Relaxed structures from a DFT study of Cl substituting for Ni at the coincidence interface of NiAl(110) with O-terminated α-quartz SiO2(0001)

They can include metastable forms and reference structures, such as a clean host or a free molecule. Learned potentials proposed many of the starting structures, and made any amorphous part.

A periodic cell (Al92ClNi91O96Si40), relaxed in r2SCAN with the first 54 atoms held:
320
Lattice="8.5906 0 0 0 20.2483 0 -0.2055 -1.1179 22.9978" pbc="T T T"
Al 0.323 1.729 0.011
Al 5.979 9.548 0.025
Al 0.394 13.598 -0.001
Ni 4.376 11.595 0.145
Ni 4.623 15.631 0.084
Ni 7.573 15.771 0.084
Al 6.074 5.73 0.183
Ni 1.766 19.882 0.2
Ni 4.412 19.917 0.238
Ni 7.407 20.069 0.189
Ni 7.306 3.6 0.286
Ni 2.131 4.267 0.263
Ni 1.568 7.398 0.301
Ni 7.726 11.599 0.334
Ni 4.506 3.777 0.377
Ni 7.671 7.635 0.387
Ni 3.167 9.546 0.438
Ni 1.755 11.624 0.533
O 2.204 10.683 20.132
Si 1.721 12.199 20.113
Si 6.151 -0.818 20.418
Si 1.805 7.101 20.401
Si 5.924 9.851 20.381
Si 6.051 14.707 20.443
Si 1.688 17.089 20.406
Si 5.831 4.633 20.533
Si 1.35 2.234 20.606
O 5.475 0.411 21.19
O 1.165 8.38 21.202
O 6.087 8.532 21.294
O 2.344 15.921 21.348
O 1.01 3.581 21.419
O 5.422 11.062 21.354
O 6.557 13.489 21.383
O 5.229 15.69 21.448
O 6.41 18.176 21.432
O 2.326 6.003 21.451
Al 2.36 9.73 21.535
O 0.728 17.831 21.503
O 6.87 3.853 21.569
O 1.46 12.817 21.64
O 1.416 0.973 21.668
O 4.889 5.296 21.715
Al -0.101 4.444 22.546
Al 3.287 5 22.596
Al 5.874 12.322 22.563
Al 5.809 16.915 22.613
Al 5.644 0.659 22.918
Al 0.334 8.46 22.94
Al 3.006 16.685 22.894
Al 0.069 16.781 22.876
Al 2.833 0.674 22.972
Al 2.891 12.56 22.989
Ni 1.487 14.754 22.977
Ni 4.69 13.746 1.828
Ni 4.654 17.806 1.835
Ni 7.37 17.829 1.772
Ni 7.415 13.752 1.908
Al 3.167 15.766 1.94
Ni 1.73 17.788 1.901
Ni 7.416 1.67 1.994
Al 0.358 3.678 2.025
Al 0.318 15.757 1.969
Al 6.05 15.78 1.974
Al 0.265 19.842 2.034
Al 5.995 19.885 2.049
Ni 1.717 1.58 2.052
Ni 4.558 1.632 2.06
Ni 4.489 5.691 2.071
Ni 7.547 5.671 2.074
Al 5.999 7.668 2.092
Al 3.186 7.754 2.073
Ni 7.468 9.678 2.075
Al 6.04 11.726 2.063
Ni 1.746 13.729 2.086
Al 3.118 19.835 2.112
Al 3.11 3.622 2.246
Al 5.996 3.69 2.198
Ni 1.753 5.719 2.188
Ni 4.71 9.727 2.204
Al 3.259 11.71 2.246
Al 0.364 7.725 2.274
Ni 1.687 9.745 2.326
Al 0.272 11.739 2.315
Al 0.261 17.809 3.917
Al 3.165 17.813 3.939
Al 6.014 13.795 4.037
Ni 1.736 15.788 3.954
Ni 4.604 15.822 3.977
Ni 7.438 15.801 3.997
Al 6.024 17.833 3.955
Ni 4.585 19.848 4.041
Ni 7.448 19.854 4.038
Al 0.271 1.641 4.061
Al 3.129 1.628 4.113
Al 6.023 1.641 4.083
Ni 7.486 3.665 4.099
Al 6.018 5.685 4.117
Ni 4.595 7.699 4.105
Ni 7.427 7.693 4.127
Al 0.275 13.795 4.096
Al 3.2 13.791 4.069
Ni 1.675 19.856 4.054
Ni 1.675 3.662 4.167
Ni 4.577 3.655 4.155
Al 0.305 5.694 4.155
Al 3.153 5.695 4.171
Ni 1.78 7.724 4.191
Al 0.27 9.743 4.238
Al 3.191 9.739 4.225
Al 6.051 9.734 4.187
Ni 1.755 11.758 4.223
Ni 4.646 11.764 4.195
Ni 7.402 11.787 4.215
Ni 1.701 17.87 5.9
Al 0.333 15.823 6.037
Al 3.116 15.834 6.031
Al 6.001 15.835 6.035
Ni 7.472 17.83 5.979
Ni 4.549 17.876 5.985
Al 3.121 19.899 6.049
Al 6.025 19.884 6.038
Ni 1.662 1.66 6.136
Ni 4.59 1.693 6.101
Ni 7.471 1.667 6.123
Ni 7.471 5.739 6.149
Ni 1.741 13.78 6.126
Ni 4.579 13.82 6.134
Ni 7.43 13.824 6.15
Al 0.268 19.88 6.073
Al 0.291 3.71 6.191
Al 3.106 3.691 6.16
Al 6.054 3.693 6.154
Ni 1.713 5.75 6.198
Ni 4.581 5.687 6.17
Al 3.177 7.745 6.196
Al 5.997 7.74 6.165
Al 0.292 7.764 6.188
Ni 4.596 9.769 6.246
Ni 7.449 9.782 6.23
Al 0.277 11.793 6.229
Al 3.165 11.786 6.204
Al 6.016 11.809 6.234
Ni 1.705 9.783 6.266
Al 6.003 17.859 7.938
Ni 4.561 -0.357 7.996
Ni 4.462 15.902 8.033
Ni 7.543 15.863 8.012
Al 0.327 17.869 7.969
Al 3.062 17.901 7.954
Ni 7.451 -0.356 8.094
Ni 1.676 -0.321 8.138
Al 6.024 1.629 8.077
Al 3.128 1.674 8.062
Ni 4.544 3.693 8.118
Al 6.08 5.738 8.114
Ni 7.419 7.828 8.141
Al 0.312 13.862 8.109
Al 0.269 1.673 8.181
Ni 7.527 3.711 8.226
Al 3.142 5.706 8.188
Al 0.246 5.784 8.209
Ni 1.766 7.755 8.2
Ni 4.543 7.764 8.248
Al 3.118 9.778 8.246
Al 6.006 9.8 8.217
Ni 4.548 11.784 8.243
Al 3.171 13.86 8.154
Al 5.93 13.925 8.19
Ni 1.694 3.718 8.292
Al 0.322 9.772 8.346
Ni 1.719 11.843 8.275
Ni 7.427 11.849 8.284
Ni 1.757 15.831 8.311
Ni 4.54 17.867 9.749
Ni 6.033 15.942 9.84
Ni 7.406 17.938 9.781
Ni 4.568 1.686 9.925
Ni 7.43 13.931 9.939
Ni 1.798 1.656 10.006
Ni 7.352 1.698 10.036
Ni 1.657 5.693 10.044
Ni 4.714 5.727 9.973
Ni 1.702 13.842 10.048
Ni 1.669 17.961 9.979
Ni 5.91 -0.412 10.145
Al 5.98 3.656 10.054
Ni 0.229 7.671 10.078
Ni 4.609 9.746 10.098
Ni 7.334 9.755 10.145
Al 3.26 -0.365 10.169
Ni 7.419 5.628 10.175
Al 6.083 7.746 10.247
Al 0.221 11.989 10.302
Al 3.23 12.017 10.253
Al 5.897 12.015 10.308
Al 0.199 16.018 10.283
Al 0.084 -0.304 10.373
Al 3.149 7.598 10.393
Al 3.239 15.975 10.441
Al 3.23 3.741 10.48
Al 0.367 3.588 10.627
O 4.572 12.659 11.498
Cl 2.925 10.33 11.616
O 8.168 10.921 11.576
O 3.073 14.727 11.747
Al 5.981 17.692 11.686
O 0.069 15.405 11.943
Al 5.567 1.021 12.001
Al 1.35 18.456 12.245
O 0.217 -0.387 12.307
O 3.641 4.143 12.269
Al 5.294 5.316 12.301
O 7.099 5.465 12.337
Al 0.96 7.719 12.267
O 2.802 7.694 12.259
O 0.655 4.054 12.359
O 4.48 17.265 12.511
Si 3.916 13.661 12.658
O 7.04 1.494 12.803
O 7.131 17.388 12.952
O 2.726 19.215 12.975
O 4.37 1.677 13.073
Si 8.354 10.466 13.132
Si 8.355 5.037 13.238
O 5.053 6.755 13.203
O 0.592 9.11 13.222
Si 8.153 16.206 13.222
Si 8.218 0.649 13.45
Si 3.982 3.134 13.509
Si 3.858 7.713 13.537
O 5.106 14.379 13.499
Si 3.944 18.356 13.546
O 0.656 6.448 13.739
O 2.981 12.771 13.694
O 0.941 17.19 13.672
O 6.89 10.235 13.794
O 0.502 11.755 13.805
O 5.195 19.367 13.852
O 0.768 1.642 14.001
O 5.294 4.091 13.964
O 4.453 9.161 13.954
O 7.569 15.169 14.326
O 7.633 -0.236 14.692
O 2.91 3.058 14.707
O 7.791 4.479 14.658
Si 1.82 12.119 14.671
O 3 7.107 14.767
Si 5.783 9.599 14.776
Si 6.094 14.619 14.771
O 3.36 17.58 14.862
Si 1.798 17.283 15.124
Si 6.135 -0.63 15.156
Si 1.733 2.057 15.214
Si 1.478 6.878 15.198
Si 6.293 4.354 15.254
O 2.14 10.729 15.474
O 6.253 13.209 15.528
O 6.344 8.3 15.582
O 1.552 15.844 15.73
O 5.37 10.73 15.844
O 1.471 13.221 15.804
O 5.478 15.702 15.801
O 2.264 0.682 15.861
O 0.99 8.257 15.882
O 5.447 0.58 15.965
O 5.836 5.703 15.991
O 6.139 18.287 16.033
O 1.193 18.469 16.018
O 6.182 3.101 16.226
O 1.416 5.607 16.167
O 0.991 2.932 16.36
Si 1.602 9.632 16.558
Si 5.772 12.095 16.594
Si 6.087 7.149 16.682
Si 1.555 14.556 16.692
Si 1.744 -0.489 16.84
Si 5.786 16.924 16.812
Si 5.672 1.781 16.998
Si 1.248 4.32 17.14
O 2.884 9.227 17.438
O 4.454 12.56 17.403
O 0.426 10.228 17.498
O 2.931 14.647 17.533
O 7.422 7.014 17.594
O 4.812 7.477 17.61
O 6.98 11.87 17.619
O 0.244 14.649 17.639
O 0.511 0.038 17.722
O 4.258 2.125 17.702
O 7.124 16.644 17.672
O 4.46 17.109 17.731
O 3.028 19.341 17.705
O -0.099 4.593 18.003
O 6.793 1.364 18.056
O 2.597 4.184 18.054
Si 3.876 13.676 18.412
Si 3.897 8.512 18.452
Si 8.081 11.101 18.498
Si 8.188 15.823 18.549
Si 3.895 18.344 18.62
Si 7.961 5.964 18.692
Si 8.079 0.713 18.759
Si 3.618 3.137 18.777
O 0.843 16.709 19.082
O 4.82 9.593 19.208
O 0.364 12.256 19.244
O 5.124 14.382 19.152
O 5.216 19.073 19.156
O 0.651 6.567 19.434
O 0.215 1.937 19.518
O 4.868 3.868 19.508
O 3.063 7.667 19.56
O 7.329 10.198 19.614
O 2.921 13.095 19.556
O 6.741 5.657 19.703
O 7.607 -0.41 19.81
O 2.792 2.315 19.887
O 7.431 15.317 19.871
O 2.96 17.931 19.866

A periodic cell (Al92ClNi91O96Si40), relaxed in r2SCAN with the first 54 atoms held:
320
Lattice="8.5906 0 0 0 20.2483 0 -0.2055 -1.1179 22.9978" pbc="T T T"
Al 0.323 1.729 0.011
Al 5.979 9.548 0.025
Al 0.394 13.598 -0.001
Ni 4.376 11.595 0.145
Ni 4.623 15.631 0.084
Ni 7.573 15.771 0.084
Al 6.074 5.73 0.183
Ni 1.766 19.882 0.2
Ni 4.412 19.917 0.238
Ni 7.407 20.069 0.189
Ni 7.306 3.6 0.286
Ni 2.131 4.267 0.263
Ni 1.568 7.398 0.301
Ni 7.726 11.599 0.334
Ni 4.506 3.777 0.377
Ni 7.671 7.635 0.387
Ni 3.167 9.546 0.438
Ni 1.755 11.624 0.533
O 2.204 10.683 20.132
Si 1.721 12.199 20.113
Si 6.151 -0.818 20.418
Si 1.805 7.101 20.401
Si 5.924 9.851 20.381
Si 6.051 14.707 20.443
Si 1.688 17.089 20.406
Si 5.831 4.633 20.533
Si 1.35 2.234 20.606
O 5.475 0.411 21.19
O 1.165 8.38 21.202
O 6.087 8.532 21.294
O 2.344 15.921 21.348
O 1.01 3.581 21.419
O 5.422 11.062 21.354
O 6.557 13.489 21.383
O 5.229 15.69 21.448
O 6.41 18.176 21.432
O 2.326 6.003 21.451
Al 2.36 9.73 21.535
O 0.728 17.831 21.503
O 6.87 3.853 21.569
O 1.46 12.817 21.64
O 1.416 0.973 21.668
O 4.889 5.296 21.715
Al -0.101 4.444 22.546
Al 3.287 5 22.596
Al 5.874 12.322 22.563
Al 5.809 16.915 22.613
Al 5.644 0.659 22.918
Al 0.334 8.46 22.94
Al 3.006 16.685 22.894
Al 0.069 16.781 22.876
Al 2.833 0.674 22.972
Al 2.891 12.56 22.989
Ni 1.487 14.754 22.977
Ni 4.701 13.733 1.818
Ni 4.661 17.79 1.842
Ni 7.373 17.815 1.767
Ni 7.429 13.738 1.921
Al 3.177 15.748 1.946
Ni 1.739 17.771 1.906
Ni 7.425 1.65 2.007
Al 0.364 3.656 2.034
Al 0.327 15.74 1.971
Al 6.06 15.761 1.981
Al 0.269 19.822 2.046
Ni 1.722 1.559 2.063
Ni 4.568 1.609 2.073
Ni 4.498 5.675 2.067
Ni 7.558 5.652 2.063
Al 3.2 7.737 2.055
Al 6.011 7.651 2.084
Ni 7.482 9.664 2.06
Al 6.048 11.711 2.067
Ni 1.756 13.711 2.093
Al 3.127 19.814 2.125
Al 6.003 19.863 2.061
Al 6.003 3.662 2.202
Ni 1.769 5.703 2.182
Ni 4.723 9.711 2.192
Al 3.268 11.691 2.248
Al 3.118 3.594 2.252
Al 0.373 7.701 2.266
Ni 1.692 9.722 2.313
Al 0.287 11.719 2.318
Al 0.269 17.772 3.921
Al 6.035 13.753 4.039
Ni 1.749 15.758 3.96
Ni 4.626 15.777 3.99
Ni 7.462 15.753 4.013
Al 3.19 17.776 3.951
Al 6.042 17.791 3.962
Al 0.282 1.595 4.09
Al 3.143 1.583 4.134
Al 6.039 1.598 4.107
Ni 7.496 3.62 4.114
Al 0.318 5.648 4.142
Al 6.037 5.638 4.107
Ni 7.444 7.649 4.105
Ni 4.612 7.652 4.077
Al 0.308 13.756 4.109
Al 3.213 13.754 4.069
Ni 1.685 19.81 4.075
Ni 4.608 19.807 4.071
Ni 7.458 19.813 4.066
Ni 1.683 3.616 4.177
Ni 4.596 3.612 4.17
Al 3.166 5.646 4.165
Ni 1.8 7.686 4.168
Al 0.289 9.704 4.221
Al 3.218 9.698 4.199
Al 6.07 9.692 4.164
Ni 1.779 11.72 4.243
Ni 4.662 11.717 4.21
Ni 7.43 11.748 4.214
Ni 1.713 17.792 5.891
Al 3.152 15.77 6.035
Ni 4.598 17.814 6.014
Ni 7.486 17.774 5.983
Ni 4.613 1.616 6.133
Ni 7.491 5.66 6.14
Al 6.037 7.66 6.131
Ni 4.605 13.766 6.109
Ni 7.479 13.761 6.143
Al 0.341 15.752 6.072
Al 6.044 15.778 6.06
Al 0.296 19.818 6.114
Al 3.135 19.829 6.07
Al 6.046 19.819 6.089
Ni 1.68 1.594 6.175
Ni 7.486 1.597 6.177
Al 0.303 3.636 6.213
Al 3.126 3.62 6.163
Al 6.072 3.613 6.178
Ni 4.616 5.616 6.153
Ni 1.714 5.674 6.178
Al 0.311 7.691 6.158
Al 3.202 7.668 6.152
Ni 1.76 9.721 6.219
Ni 4.637 9.687 6.218
Ni 7.464 9.721 6.194
Al 0.31 11.733 6.246
Al 3.218 11.727 6.224
Al 6.046 11.744 6.23
Ni 1.773 13.734 6.166
Al 0.344 17.77 7.949
Al 3.084 17.799 7.932
Ni 4.545 15.813 8.027
Al 6.068 17.786 8.03
Ni 4.543 19.8 8.033
Al 3.157 1.585 8.091
Ni 4.541 3.605 8.138
Al 3.16 5.643 8.138
Al 6.085 5.627 8.111
Ni 1.79 7.687 8.128
Ni 7.444 7.678 8.129
Al 5.983 13.815 8.138
Ni 7.52 15.769 8.095
Ni 7.488 19.832 8.141
Al 6.039 1.54 8.155
Al 0.296 1.597 8.241
Al 0.284 5.69 8.227
Ni 4.607 7.654 8.153
Al 0.296 9.701 8.195
Al 3.198 9.684 8.194
Al 6.069 9.696 8.176
Al 0.363 13.735 8.174
Al 3.25 13.742 8.199
Ni 1.732 19.838 8.217
Ni 1.731 3.631 8.295
Ni 7.549 3.613 8.272
Ni 1.83 11.736 8.271
Ni 4.645 11.712 8.299
Ni 7.392 11.766 8.331
Ni 1.797 15.704 8.255
Ni 4.506 17.776 9.756
Ni 7.584 17.889 9.836
Ni 7.436 13.72 9.926
Ni 1.687 17.825 9.935
Ni 4.552 1.583 10
Ni 1.78 5.64 10.024
Ni 4.66 5.692 9.964
Ni 4.673 9.62 10.029
Ni 1.718 9.683 10.05
Ni 1.866 1.599 10.051
Ni 7.367 1.641 10.146
Al 5.964 3.6 10.073
Ni 7.394 5.589 10.144
Ni 0.329 7.616 10.058
Ni 7.459 9.571 10.091
Ni 1.831 13.631 10.11
Ni 5.917 19.72 10.128
Al 6.079 7.649 10.226
Al 0.203 -0.324 10.333
Al 0.308 11.723 10.297
Al 0.329 15.82 10.29
Al 3.132 7.659 10.43
Al 3.247 11.578 10.383
Al 3.231 15.825 10.353
Al 3.306 -0.502 10.471
Al 3.252 3.672 10.503
Al 0.395 3.579 10.6
Al 6.011 11.671 10.601
Cl 6.151 14.831 11.283
Al 5.934 17.208 11.533
O 3.113 14.514 11.637
O 7.628 11.301 11.681
O 4.519 12.301 11.675
O 0.369 15.375 12.021
Al 5.51 0.884 12.085
Al 0.918 8.029 12.21
Al 1.326 18.351 12.169
O 0.355 -0.396 12.306
O 3.627 4.136 12.276
O 0.637 4.178 12.302
Al 5.248 5.389 12.29
O 7.056 5.57 12.297
O 2.741 7.932 12.307
O 2.938 19.133 12.476
O 7.102 1.424 12.601
O 7.294 17.378 12.637
Si 3.85 13.475 12.676
O 4.646 17.073 12.727
O 0.445 9.429 13.096
O 4.46 1.72 13.189
Si 8.337 5.17 13.176
O 4.986 6.856 13.155
Si 8.092 10.706 13.173
Si 8.207 16.182 13.161
Si 8.27 0.658 13.37
Si 4.048 18.373 13.398
Si 3.999 3.177 13.537
Si 3.796 7.798 13.56
O 2.795 12.648 13.624
O 0.6 6.593 13.697
O 4.885 14.205 13.7
O 0.932 17.279 13.694
O 5.233 19.49 13.697
O 0.756 1.711 13.946
O 6.714 10.332 13.898
O 0.269 11.934 13.905
O 5.276 4.191 13.963
O 4.335 9.24 14.059
O 7.446 15.227 14.234
O 7.638 -0.181 14.625
O 7.788 4.565 14.594
O 2.902 3.09 14.714
Si 1.67 12.157 14.694
O 2.971 7.099 14.764
Si 6.029 14.589 14.79
O 3.281 17.922 14.761
Si 5.663 9.643 14.888
Si 6.142 -0.597 15.069
Si 1.807 17.382 15.122
Si 1.708 2.095 15.187
Si 6.315 4.395 15.232
Si 1.435 6.908 15.163
O 1.994 10.76 15.468
O 6.279 8.321 15.606
O 6.334 13.209 15.572
O 1.714 15.895 15.655
O 2.204 0.686 15.802
O 0.947 8.291 15.842
O 1.486 13.292 15.831
O 5.452 15.678 15.842
O 6.125 18.243 15.823
O 5.461 0.549 15.969
O 5.855 5.705 16.036
O 5.3 10.749 15.993
O 6.217 3.077 16.126
O 1.362 5.631 16.126
O 1.167 18.465 16.115
O 0.962 2.957 16.339
Si 1.535 9.649 16.562
Si 5.753 12.149 16.649
Si 6.059 7.166 16.711
Si 1.557 14.653 16.677
Si 5.753 16.975 16.758
Si 1.707 -0.434 16.857
Si 5.668 1.805 16.958
Si 1.222 4.351 17.114
O 2.836 9.255 17.433
O 4.413 12.688 17.363
O 0.356 10.229 17.507
O 0.18 14.809 17.513
O 4.249 2.192 17.632
O 7.394 7.065 17.628
O 4.762 7.485 17.607
O 2.858 14.738 17.627
O 4.393 17.241 17.602
O 0.454 0.122 17.683
O 6.922 11.917 17.718
O 7.051 16.776 17.704
O 2.981 -0.779 17.769
O 2.574 4.215 18.028
O -0.126 4.623 17.976
O 6.75 1.421 18.07
Si 3.866 8.543 18.446
Si 3.84 13.743 18.432
Si 8.056 11.123 18.527
Si 8.138 15.909 18.524
Si 3.865 18.408 18.602
Si 3.604 3.167 18.747
Si 7.95 5.986 18.694
Si 8.039 0.758 18.761
O 0.809 16.749 19.089
O 4.823 9.604 19.194
O 0.373 12.278 19.231
O 5.099 14.428 19.162
O 5.209 19.074 19.156
O 0.654 6.565 19.43
O 0.185 1.957 19.54
O 4.852 3.881 19.503
O 3.05 7.693 19.561
O 7.341 10.204 19.648
O 2.93 13.089 19.57
O 6.737 5.661 19.705
O 7.593 -0.399 19.785
O 2.771 2.32 19.838
O 7.417 15.31 19.827
O 2.958 17.916 19.837

A periodic cell (Al92ClNi91O96Si40), relaxed in r2SCAN with the first 54 atoms held:
320
Lattice="8.5906 0 0 0 20.2483 0 -0.2055 -1.1179 22.9978" pbc="T T T"
Al 0.323 1.729 0.011
Al 5.979 9.548 0.025
Al 0.394 13.598 -0.001
Ni 4.376 11.595 0.145
Ni 4.623 15.631 0.084
Ni 7.573 15.771 0.084
Al 6.074 5.73 0.183
Ni 1.766 19.882 0.2
Ni 4.412 19.917 0.238
Ni 7.407 20.069 0.189
Ni 7.306 3.6 0.286
Ni 2.131 4.267 0.263
Ni 1.568 7.398 0.301
Ni 7.726 11.599 0.334
Ni 4.506 3.777 0.377
Ni 7.671 7.635 0.387
Ni 3.167 9.546 0.438
Ni 1.755 11.624 0.533
O 2.204 10.683 20.132
Si 1.721 12.199 20.113
Si 6.151 -0.818 20.418
Si 1.805 7.101 20.401
Si 5.924 9.851 20.381
Si 6.051 14.707 20.443
Si 1.688 17.089 20.406
Si 5.831 4.633 20.533
Si 1.35 2.234 20.606
O 5.475 0.411 21.19
O 1.165 8.38 21.202
O 6.087 8.532 21.294
O 2.344 15.921 21.348
O 1.01 3.581 21.419
O 5.422 11.062 21.354
O 6.557 13.489 21.383
O 5.229 15.69 21.448
O 6.41 18.176 21.432
O 2.326 6.003 21.451
Al 2.36 9.73 21.535
O 0.728 17.831 21.503
O 6.87 3.853 21.569
O 1.46 12.817 21.64
O 1.416 0.973 21.668
O 4.889 5.296 21.715
Al -0.101 4.444 22.546
Al 3.287 5 22.596
Al 5.874 12.322 22.563
Al 5.809 16.915 22.613
Al 5.644 0.659 22.918
Al 0.334 8.46 22.94
Al 3.006 16.685 22.894
Al 0.069 16.781 22.876
Al 2.833 0.674 22.972
Al 2.891 12.56 22.989
Ni 1.487 14.754 22.977
Ni 4.693 13.733 1.825
Ni 4.656 17.788 1.839
Ni 7.371 17.81 1.773
Ni 7.42 13.736 1.918
Al 3.169 15.744 1.94
Ni 1.732 17.769 1.902
Ni 7.42 1.645 2.006
Al 0.358 3.651 2.036
Al 0.322 15.735 1.968
Al 6.052 15.759 1.978
Al 0.266 19.819 2.048
Ni 1.717 1.555 2.064
Ni 4.564 1.605 2.076
Ni 7.552 5.649 2.064
Ni 4.49 5.669 2.061
Al 6.002 7.646 2.076
Al 3.193 7.732 2.051
Ni 7.476 9.66 2.052
Al 6.041 11.71 2.061
Ni 1.749 13.706 2.096
Al 3.121 19.811 2.124
Al 6 19.86 2.062
Al 5.999 3.655 2.203
Ni 1.761 5.699 2.184
Ni 4.719 9.707 2.181
Al 3.263 11.686 2.245
Al 3.113 3.588 2.251
Al 0.367 7.693 2.265
Ni 1.678 9.717 2.303
Al 0.276 11.717 2.315
Ni 1.74 15.748 3.949
Al 0.263 17.765 3.92
Al 3.175 17.768 3.943
Al 6.019 13.746 4.041
Ni 7.447 15.749 4.003
Ni 4.606 15.766 3.985
Al 6.029 17.783 3.964
Al 0.275 1.587 4.095
Al 3.135 1.575 4.139
Al 6.03 1.589 4.112
Ni 7.487 3.612 4.118
Al 0.308 5.638 4.141
Al 6.026 5.626 4.103
Ni 4.603 7.641 4.066
Ni 7.427 7.639 4.095
Al 6.055 9.68 4.149
Al 0.287 13.745 4.111
Al 3.197 13.741 4.075
Ni 1.681 19.802 4.08
Ni 4.594 19.8 4.063
Ni 7.451 19.805 4.066
Ni 1.676 3.609 4.178
Ni 4.586 3.603 4.171
Al 3.156 5.636 4.163
Ni 1.79 7.687 4.169
Al 0.269 9.694 4.204
Al 3.209 9.688 4.18
Ni 1.762 11.707 4.23
Ni 4.654 11.706 4.205
Ni 7.404 11.739 4.211
Ni 1.711 17.78 5.897
Al 0.341 15.735 6.043
Al 3.121 15.748 6.035
Ni 7.482 17.746 5.982
Ni 4.556 17.79 5.997
Ni 4.601 1.602 6.148
Ni 4.607 5.594 6.149
Ni 7.477 5.637 6.141
Al 3.194 7.646 6.139
Al 6.018 7.637 6.117
Al 0.291 7.663 6.142
Ni 4.58 13.748 6.123
Al 6.012 15.752 6.054
Al 0.287 19.802 6.112
Al 3.129 19.818 6.083
Al 6.025 19.802 6.079
Ni 1.675 1.578 6.186
Ni 7.472 1.57 6.184
Al 0.292 3.615 6.213
Al 3.116 3.602 6.167
Al 6.062 3.591 6.181
Ni 1.701 5.654 6.18
Ni 1.743 9.689 6.186
Ni 4.621 9.675 6.197
Ni 7.435 9.685 6.16
Al 0.266 11.71 6.228
Al 3.201 11.707 6.201
Al 6.025 11.739 6.248
Ni 1.739 13.693 6.165
Ni 7.444 13.745 6.161
Al 6.015 17.742 7.947
Ni 7.591 15.743 8.035
Al 0.347 17.775 7.963
Al 3.079 17.8 7.963
Al 3.143 1.573 8.113
Ni 4.531 3.591 8.145
Al 3.152 5.625 8.132
Al 6.071 5.605 8.108
Ni 4.598 7.639 8.138
Ni 7.418 7.648 8.109
Ni 1.776 7.655 8.103
Al 6.04 9.703 8.145
Ni 4.425 15.778 8.07
Ni 4.548 19.79 8.058
Ni 7.458 19.789 8.121
Al 6.039 1.525 8.171
Al 0.276 1.572 8.241
Al 0.272 5.675 8.232
Al 0.261 9.661 8.15
Al 3.192 9.656 8.168
Ni 1.774 11.652 8.186
Al 0.347 13.708 8.185
Al 3.146 13.714 8.202
Al 5.899 13.841 8.188
Ni 1.717 19.832 8.233
Ni 1.715 3.617 8.293
Ni 7.543 3.599 8.274
Ni 4.569 11.729 8.299
Ni 1.758 15.709 8.283
Ni 7.361 11.791 8.376
Ni 6.063 15.88 9.836
Ni 4.566 17.795 9.766
Ni 7.437 17.871 9.781
Ni 7.349 13.823 9.898
Ni 4.55 1.588 10.009
Ni 1.784 5.635 10.021
Ni 4.645 5.677 9.961
Ni 7.411 9.512 10.036
Ni 1.695 9.633 9.97
Ni 4.679 9.617 10.021
Ni 1.698 17.795 9.959
Ni 1.82 1.591 10.063
Al 5.958 3.592 10.077
Ni 7.377 5.571 10.148
Ni 0.314 7.597 10.052
Ni 5.925 -0.488 10.175
Ni 7.395 1.659 10.166
Al 6.045 7.618 10.218
Al 0.132 -0.389 10.34
Al 0.179 11.554 10.271
Al 0.181 15.919 10.28
Al 3.294 -0.484 10.444
Al 3.137 7.655 10.417
Al 3.275 11.546 10.396
Al 3.328 15.856 10.431
Al 3.239 3.658 10.51
Al 0.395 3.598 10.623
Al 6.029 11.664 10.659
Cl 1.598 12.827 11.384
O 4.577 12.355 11.663
Al 6.058 17.533 11.676
O 7.594 11.397 11.778
O 3.489 14.755 11.804
O 0.185 15.358 11.968
Al 5.555 0.897 12.104
Al 0.95 8.115 12.183
Al 1.403 18.379 12.171
O 0.335 -0.428 12.315
O 0.655 4.224 12.315
O 3.643 4.155 12.272
Al 5.269 5.412 12.287
O 7.078 5.622 12.292
O 2.775 7.987 12.287
O 2.94 19.251 12.528
O 7.146 1.459 12.613
Si 4.087 13.576 12.722
O 4.649 17.23 12.679
O 7.259 17.364 12.931
O 0.511 9.523 13.066
O 4.489 1.75 13.174
Si 8.361 5.234 13.178
O 4.986 6.866 13.16
Si 8.181 10.812 13.23
Si 8.268 16.182 13.23
Si 8.31 0.675 13.37
Si 4.056 18.482 13.428
Si 4.031 3.203 13.532
Si 3.839 7.871 13.537
O 5.363 14.197 13.525
O 0.631 6.655 13.691
O 1.054 17.23 13.654
O 5.274 19.567 13.716
O 3.084 12.827 13.831
O 0.833 1.709 13.912
O 0.454 12.005 13.924
O 5.311 4.216 13.95
O 4.456 9.307 13.971
O 6.866 10.431 14.064
O 7.716 15.192 14.394
O 7.808 4.635 14.599
O 7.677 -0.119 14.653
O 2.95 3.112 14.721
Si 1.844 12.237 14.745
O 2.993 7.246 14.769
Si 6.247 14.591 14.825
O 3.329 17.985 14.793
Si 5.721 9.699 14.907
Si 6.184 -0.545 15.093
Si 1.861 17.41 15.122
Si 1.744 2.124 15.177
Si 6.336 4.435 15.231
Si 1.462 6.988 15.154
O 2.105 10.809 15.5
O 6.279 8.353 15.623
O 6.399 13.225 15.664
O 1.789 15.943 15.703
O 2.224 0.728 15.831
O 0.942 8.361 15.833
O 5.543 15.715 15.769
O 6.153 18.297 15.843
O 1.557 13.33 15.9
O 5.479 0.595 15.977
O 5.853 5.736 16.035
O 5.273 10.778 16.011
O 6.241 3.118 16.129
O 1.416 5.697 16.109
O 1.162 18.509 16.057
O 0.975 3.013 16.291
Si 1.554 9.705 16.564
Si 6.053 7.193 16.719
Si 5.738 12.164 16.69
Si 1.585 14.703 16.718
Si 5.78 16.997 16.731
Si 1.706 -0.416 16.848
Si 5.682 1.85 16.962
Si 1.24 4.401 17.078
O 4.38 12.734 17.342
O 2.815 9.266 17.466
O 0.354 10.3 17.477
O 0.183 14.838 17.512
O 4.255 2.228 17.622
O 7.383 7.096 17.643
O 4.749 7.497 17.608
O 4.41 17.242 17.568
O 0.448 0.129 17.677
O 2.855 14.804 17.708
O 7.053 16.796 17.709
O 2.969 -0.801 17.76
O 6.856 11.907 17.805
O -0.12 4.663 17.925
O 2.572 4.24 18.018
O 6.752 1.453 18.08
Si 3.833 13.763 18.45
Si 3.861 8.551 18.456
Si 8.047 11.132 18.545
Si 8.133 15.926 18.529
Si 3.871 18.393 18.587
Si 3.595 3.189 18.74
Si 7.95 6.001 18.684
Si 8.036 0.766 18.759
O 0.8 16.769 19.093
O 4.826 9.612 19.194
O 0.366 12.288 19.246
O 5.109 14.424 19.163
O 5.206 19.067 19.156
O 0.657 6.567 19.427
O 0.185 1.959 19.543
O 4.842 3.894 19.505
O 3.058 7.697 19.577
O 2.939 13.081 19.581
O 6.747 5.648 19.698
O 7.359 10.183 19.662
O 7.588 -0.396 19.778
O 2.764 2.331 19.825
O 7.416 15.318 19.83
O 2.969 17.892 19.824
